Relaxed structures from a DFT study of a free-standing 3.04 nm thick (110) film of NiAl (Pm-3m); 15 atomic layers, with 8.6 F atoms/nm² adsorbed in an ordered layer on the top face

They can include metastable forms, forms that only their symmetry keeps from distorting, and reference structures, such as a clean host or a free molecule. Many lattices were held, and may come from another functional.

A film (15 Al, 1 F and 15 Ni atoms), relaxed in PBEsol:
31
Lattice="2.8616 0 0 0 4.0469 0 0 0 43.3" pbc="T T F"
Al 1.44 2.029 7.399
Ni 0.008 0.005 7.583
Al 1.44 0.005 9.501
Ni 0.011 2.028 9.52
Ni 0.01 0.005 11.518
Al 1.442 2.028 11.532
Al 1.444 0.004 13.552
Ni 0.014 2.027 13.555
Ni 0.016 0.004 15.577
Al 1.447 2.027 15.577
Al 1.451 0.003 17.602
Ni 0.02 2.026 17.6
Ni 0.025 0 19.626
Al 1.457 2.024 19.624
Ni 0.03 2.022 21.646
Al 1.461 4.046 21.648
Al 1.467 2.018 23.671
Ni 0.037 4.042 23.671
Ni 0.043 2.009 25.698
Al 1.474 4.033 25.693
Al 1.479 1.999 27.725
Ni 0.048 4.023 27.709
Al 1.485 4.009 29.733
Ni 0.054 1.987 29.757
Al 1.488 1.961 31.789
Ni 0.058 3.986 31.752
Al 1.492 3.965 33.72
Ni 0.061 1.935 33.874
Ni 0.063 3.94 35.557
Al 1.497 1.915 36.154
F 0.069 1.926 37.418

A film (15 Al, 1 F and 15 Ni atoms), relaxed in r2SCAN:
31
Lattice="2.8616 0 0 0 4.0469 0 0 0 43.3" pbc="T T F"
Al 1.435 2.03 7.4
Ni 0.004 0.006 7.569
Al 1.435 0.006 9.485
Ni 0.004 2.03 9.517
Ni 0.004 0.006 11.504
Al 1.435 2.03 11.523
Al 1.435 0.006 13.542
Ni 0.004 2.03 13.543
Ni 0.004 0.006 15.572
Al 1.435 2.03 15.565
Al 1.435 0.006 17.592
Ni 0.004 2.03 17.588
Ni 0.004 0.006 19.614
Al 1.435 2.03 19.614
Al 1.435 0.006 21.637
Ni 0.004 2.03 21.638
Ni 0.004 0.006 23.659
Al 1.435 2.03 23.661
Al 1.435 0.006 25.68
Ni 0.004 2.03 25.687
Ni 0.004 0.006 27.697
Al 1.435 2.03 27.712
Al 1.435 0.006 29.72
Ni 0.004 2.03 29.74
Ni 0.004 0.006 31.742
Al 1.435 2.03 31.773
Al 1.435 0.006 33.708
Ni 0.004 2.03 33.854
Ni 0.004 0.006 35.544
Al 1.435 2.03 36.131
F 0.004 2.03 37.384
